Relaxed structures: amorphous C92H8 at 2.425 g/cm³

A learned potential made each cell by melting and quenching, and DFT then relaxed it at 0 K.

A cell of the glass, at a fixed density (C95H8), relaxed in r2SCAN+rVV10:
103
Lattice="9.2321 0 0 0 9.2321 0 0 0 9.2321" pbc="T T T"
H 1.564 3.277 0.037
C 1.517 1.271 0.124
C 9.112 4.6 0.118
C 7.414 7.075 0.141
C 2.263 6.923 0.232
C 8.015 3.74 0.313
C 3.543 3.136 0.409
C 3.264 7.907 0.467
C 2.126 2.583 0.639
C 5.998 2.77 0.783
C 9.064 8.804 0.938
C 1.074 0.356 1.095
C 4.442 0.493 1.3
C 6.965 3.66 1.271
C 0.527 5.291 1.342
C 4.654 2.905 1.371
C 1.568 6.475 1.353
C 7.402 6.658 1.627
C 3.911 8.406 1.623
C 1.626 2.86 2.026
C 6.21 4.562 2.019
C 4.63 1.624 2.098
C 6.218 5.885 2.074
C 8.632 5.9 2.115
C 8.286 8.843 2.15
C 0.974 4.098 2.259
C 4.915 3.992 2.446
C 1.661 0.441 2.516
C 4.046 5.188 2.544
C 7.477 7.839 2.48
C 4.639 7.75 2.603
H 7.399 1.469 2.683
C 1.865 7.07 2.737
C 4.969 6.329 2.793
C 1.666 1.819 3.008
C 8.075 0.72 3.117
C 1.982 8.471 3.269
H 8.951 1.255 3.427
C 4.774 1.799 3.439
C 0.244 4.27 3.426
C 3.017 4.981 3.42
C 8.632 5.424 3.398
C 5.41 8.52 3.407
C 2.15 6.068 3.704
C 4.803 3.264 3.823
C 6.757 7.996 3.769
C 4.972 0.503 4.166
C 7.434 0.01 4.343
C 7.517 5.511 4.275
C 0.149 3.262 4.388
C 3.541 4.032 4.443
C 1.409 2.334 4.467
C 5.188 6.265 4.46
C 7.156 4.239 4.626
H 9.124 8.06 4.633
C 6.649 6.712 4.677
C 2.671 8.526 4.653
C 6.261 0.767 4.822
C 8.101 3.177 4.917
C 5.766 3.852 4.936
H 4.534 7.036 4.854
C 1.882 6.269 5.063
C 3.847 9.228 5.058
C 2.596 3.168 5.153
C 4.867 5.038 5.276
C 8.547 8.727 5.296
C 1.018 1.506 5.619
C 2.251 7.468 5.61
H 1.716 5.408 5.695
C 0.241 0.46 5.933
C 6.252 1.536 5.987
C 7.48 2.475 6.125
C 6.014 2.978 6.092
C 6.978 7.013 6.176
C 4.258 0.018 6.424
C 2.52 3.103 6.491
C 7.987 7.933 6.474
C 5.107 5.441 6.752
C 5.371 0.787 6.935
C 1.372 2.256 6.877
H 5.584 3.247 7.037
C 2.597 7.455 7.018
C 6.221 6.284 7.145
C 8.22 2.79 7.324
C 0.302 3.272 7.316
C 2.902 4.241 7.346
C 0.308 0.229 7.355
C 3.497 8.49 7.353
C 4.248 4.782 7.603
C 8.647 8.417 7.702
C 1.792 5.13 7.812
C 1.153 1.179 7.996
C 2.129 6.532 8.056
C 0.634 4.387 8.169
C 5.499 1.136 8.284
C 7.569 2.818 8.508
C 3.712 4.012 8.618
C 6.5 6.416 8.557
C 3.79 8.673 8.667
C 6.359 2.144 8.835
C 4.594 0.489 9.141
H 5.845 5.776 9.144
C 8.422 8.088 9.07

A cell of the glass, at a fixed density (C95H8), relaxed in r2SCAN+rVV10:
103
Lattice="9.2321 0 0 0 9.2321 0 0 0 9.2321" pbc="T T T"
C 2.895 4.695 0.077
H 9.193 3.254 0.163
C 6.12 4.375 0.154
C 6.639 6.677 0.17
C 7.743 1.113 0.338
C 3.213 8.179 0.3
C 6.532 1.95 0.501
C 3.937 2.498 0.488
C 3.987 1.115 0.629
C 8.81 5.681 0.585
C 1.623 4.382 0.88
C 5.667 7.563 0.944
C 7.701 6.43 1.03
C 5.769 8.919 0.984
C 0.659 9.178 1.121
C 5.25 4.459 1.307
C 8.84 0.89 1.361
C 0.641 5.386 1.379
C 4.603 3.125 1.663
C 4.986 0.665 1.816
H 2.311 7.021 1.825
C 2.823 7.986 1.792
C 5.8 2.055 1.875
C 1.767 9.067 2.005
C 4.775 5.454 2.146
C 9.128 2.009 2.195
C 5.152 6.942 2.238
C 1.878 3.516 2.36
C 1.294 2.156 2.454
C 7.634 6.694 2.487
C 2.095 0.989 2.681
C 0.555 5.589 2.729
H 7.311 0.149 2.809
C 3.453 3.46 2.76
C 8.16 2.887 2.904
C 3.964 7.836 2.855
C 6.733 2.583 3.008
C 3.814 4.898 3.073
C 6.411 6.876 3.103
C 4.478 0.108 3.159
C 8.796 6.382 3.263
C 1.031 4.39 3.474
C 3.229 0.976 3.684
C 7.018 0.144 3.849
C 8.773 3.799 3.854
C 3.47 2.504 4.017
C 3.107 5.55 4.018
C 5.623 0.096 4.18
C 6.061 3.041 4.159
H 6.322 6.727 4.177
C 3.379 7.073 4.191
C 4.757 2.819 4.639
C 2.01 4.625 4.638
C 9.123 6.829 4.594
C 0.924 7.9 4.631
H 0.358 2.539 4.734
C 2.291 7.97 4.675
C 8.044 0.092 4.837
C 0.338 9.216 4.829
H 4.204 7.154 4.919
C 7.989 4.247 4.999
C 2.705 0.177 5.08
C 2.424 3.118 5.115
C 6.668 3.857 5.147
C 1.331 0.831 5.247
C 5.251 0.105 5.522
C 1.141 2.282 5.46
H 1.514 5.099 5.488
C 8.636 6.4 5.828
C 4.606 3.422 5.879
C 3.931 0.178 6.13
C 8.225 5.119 6.118
C 7.638 9.157 6.146
C 5.711 4.235 6.218
C 3.282 3.231 6.327
C 6.287 0.076 6.528
H 3.556 5.688 6.525
C 0.511 2.641 6.801
C 8.931 7.19 6.971
C 8.676 8.575 7.021
C 5.448 5.258 7.283
C 8.401 2.322 7.428
C 4.154 5.677 7.437
C 4.21 0.208 7.557
C 2.739 3.201 7.562
C 7.842 4.804 7.607
C 1.319 3.2 7.732
C 5.679 0.239 7.77
C 7.519 3.348 7.829
C 0.399 6.487 7.936
C 9.145 0.024 8.108
C 8.454 1.252 8.321
C 9.105 5.161 8.446
C 6.496 5.474 8.386
C 3.256 5.82 8.61
C 1.269 7.326 8.685
C 3.383 3.388 8.836
C 2.591 7.075 8.828
C 3.551 0.128 8.926
C 6.63 3.177 8.937
C 0.726 3.863 8.919
C 6.293 0.507 9.128
C 0.655 8.582 9.072

A cell of the glass, at a fixed density (C100H10), relaxed in r2SCAN+rVV10:
110
Lattice="9.3954 0 0 0 9.3954 0 0 0 9.3954" pbc="T T T"
C 4.678 1.802 0.12
C 5.904 2.487 0.131
C 6.081 7.838 0.434
C 7.507 7.888 0.383
C 7.257 1.94 0.456
C 1.329 5.053 0.528
C 3.13 9.349 0.578
C 4.546 0.387 0.673
C 8.463 2.846 0.667
C 2.943 7.066 0.87
C 1.044 8.437 1.215
C 4.109 6.421 1.324
C 5.444 6.915 1.256
C 8.265 7.207 1.378
C 1.797 4.193 1.549
C 2.509 8.398 1.525
C 7.393 1.026 1.562
H 2.031 2.068 1.563
C 9.329 2.318 1.613
C 6.254 5.945 1.838
C 0.173 7.555 1.875
C 1.309 2.77 2.006
C 4.145 5.135 1.958
C 7.611 6.104 1.972
C 5.074 0.256 2.113
C 8.613 1.258 2.204
C 5.526 4.824 2.256
C 6.456 0.376 2.37
C 2.976 4.41 2.361
C 8.283 5.13 2.715
C 6.265 3.746 2.775
C 2.9 8.852 2.912
H 5.799 2.794 2.993
C 0.598 6.826 3.036
C 7.625 3.941 3.085
C 4.18 9.375 3.135
C 0.101 5.568 3.281
C 8.424 0.797 3.545
C 7.225 9.347 3.497
C 1.676 2.72 3.61
C 2.862 3.731 3.574
H 2.498 6.593 3.897
C 2.042 8.625 4.009
C 1.597 7.214 4.092
C 8.317 3.193 4.195
C 0.454 3.376 4.364
C 0.617 4.812 4.369
C 2.32 1.591 4.548
C 8.162 1.736 4.5
C 6.912 8.502 4.516
C 3.848 3.46 4.578
C 4.615 9.394 4.589
H 5.196 5.149 4.724
C 3.631 2.092 4.924
H 8.95 8.214 4.912
C 5.596 8.369 4.88
C 1.782 0.181 5.016
C 5.062 4.1 4.955
H 3.731 9.088 5.116
C 4.87 1.356 5.177
H 0.657 3.008 5.354
C 7.578 3.958 5.425
C 6.162 3.404 5.488
C 1.235 6.748 5.509
C 8.022 8.193 5.47
C 6.074 1.965 5.604
C 0.875 5.388 5.569
C 7.567 1.438 5.862
C 5.291 7.459 5.871
H 3.231 7.94 6.148
C 7.759 6.978 6.304
C 1.22 9.033 6.276
C 8.001 0.055 6.443
C 6.353 6.771 6.399
C 8.493 3.736 6.501
C 4.027 7.304 6.458
C 1.3 7.591 6.59
C 8.423 2.373 6.803
C 0.405 4.545 6.767
C 0.082 0.253 7.072
C 0.156 1.708 7.263
H 5.291 0.669 7.385
C 1.481 3.695 7.362
C 6.093 5.933 7.422
C 3.811 6.337 7.398
C 8.295 6.27 7.407
C 1.352 2.32 7.684
C 7.199 9.108 7.655
C 2.573 4.355 7.805
C 4.878 5.585 7.853
C 0.16 5.734 7.89
C 2.581 5.829 7.937
C 1.349 6.636 7.876
C 7.259 5.522 7.987
C 5.886 9.375 7.968
C 2.368 1.648 8.421
C 3.636 3.677 8.417
C 9.325 9.058 8.453
C 4.824 4.382 8.554
C 8.034 8.613 8.68
C 3.573 2.338 8.781
C 7.259 4.421 8.792
H 7.541 1.429 8.912
C 5.997 3.762 8.97
C 2.175 0.426 9.108
C 0.144 4.939 9.183
C 5.412 8.9 9.179
C 2.096 6.276 9.336
C 8.492 4.035 9.36
C 0.94 9.124 9.381

A cell of the glass, at a fixed density (C96H8), relaxed in r2SCAN+rVV10:
104
Lattice="9.2641 0 0 0 9.2641 0 0 0 9.2641" pbc="T T T"
C 9.12 1.704 0.1
C 0.248 5.198 0.178
C 8.434 4.328 0.299
C 4.097 5.593 0.27
C 5.63 0.329 0.491
C 2.711 5.129 0.55
H 6.33 4.456 0.567
C 4.802 2.977 0.675
C 0.087 6.506 0.781
C 4.089 0.679 0.856
C 6.67 1.354 1.036
C 7.214 4.915 0.989
C 7.006 6.427 1.042
C 8.178 7.169 1.027
C 1.472 0.36 1.287
C 0.239 1.138 1.382
C 4.589 6.219 1.383
C 1.245 7.013 1.386
C 5.799 6.98 1.395
H 8.214 8.171 1.448
C 5.823 2.497 1.457
C 3.576 2.964 1.496
C 2.668 4.001 1.585
C 5.489 8.445 1.609
C 4.059 8.688 1.556
C 2.23 5.978 1.705
C 1.725 8.217 1.718
C 3.442 1.664 1.87
C 3.096 7.996 2.095
C 7.036 0.784 2.388
C 2.236 1.19 2.398
C 3.461 6.563 2.356
C 7.247 4.585 2.477
C 1.96 4.757 2.467
C 5.98 0.011 2.811
C 0.007 1.376 2.786
C 5.656 2.865 2.86
C 5.997 4.169 3.145
C 8.026 1.09 3.318
C 8.304 4.53 3.314
C 1.346 1.507 3.389
C 1.494 5.132 3.748
C 5.18 0.658 3.84
C 4.963 2.081 3.799
C 3.443 6.575 3.886
C 0.232 4.666 3.967
C 5.4 4.745 4.231
C 2.141 6.257 4.397
C 5.687 6.103 4.632
C 4.693 6.99 4.555
C 7.956 0.69 4.741
H 1.418 3.117 4.739
C 1.6 2.039 4.771
C 4.125 2.716 4.752
C 8.396 4.95 4.857
C 9.072 7.334 4.895
C 4.655 0.11 4.965
C 4.401 4.059 4.98
C 8.134 6.369 5.011
C 1.269 7.171 5.137
C 8.74 8.716 5.25
C 3.018 1.919 5.443
C 5.044 8.115 5.512
C 3.492 0.511 5.576
C 6.788 6.495 5.599
C 8.418 1.699 5.846
C 0.686 1.515 5.874
C 7.656 4.227 5.884
C 1.649 8.246 5.92
C 7.418 9.005 5.854
C 6.42 7.917 6.12
C 0.581 9.216 6.112
C 7.586 2.916 6.199
C 2.964 8.587 6.193
C 4.198 4.703 6.257
C 6.809 5.295 6.617
C 4.082 7.785 6.578
H 1.178 4.986 6.727
C 7.939 0.662 6.95
C 2.672 2.16 6.932
C 1.361 1.891 7.136
C 5.448 4.813 7.127
C 6.54 2.544 7.154
C 3.333 5.154 7.191
C 9.222 0.049 7.504
C 1.928 5.074 7.507
H 7.418 5.582 7.492
C 5.587 3.396 7.602
C 4.736 7.168 7.63
H 4.972 0.424 7.722
C 6.11 7.902 7.66
C 6.938 1.244 7.861
H 9.093 8.364 8.034
C 3.566 2.04 8.076
C 4.434 5.752 8.093
C 5.886 0.125 8.233
H 6.9 7.392 8.204
C 0.779 1.102 8.287
C 4.608 2.832 8.513
C 1.603 5.044 8.817
C 3.163 1.003 8.996
C 1.89 0.61 9.14
C 7.576 1.788 9.184
C 8.401 2.975 9.224
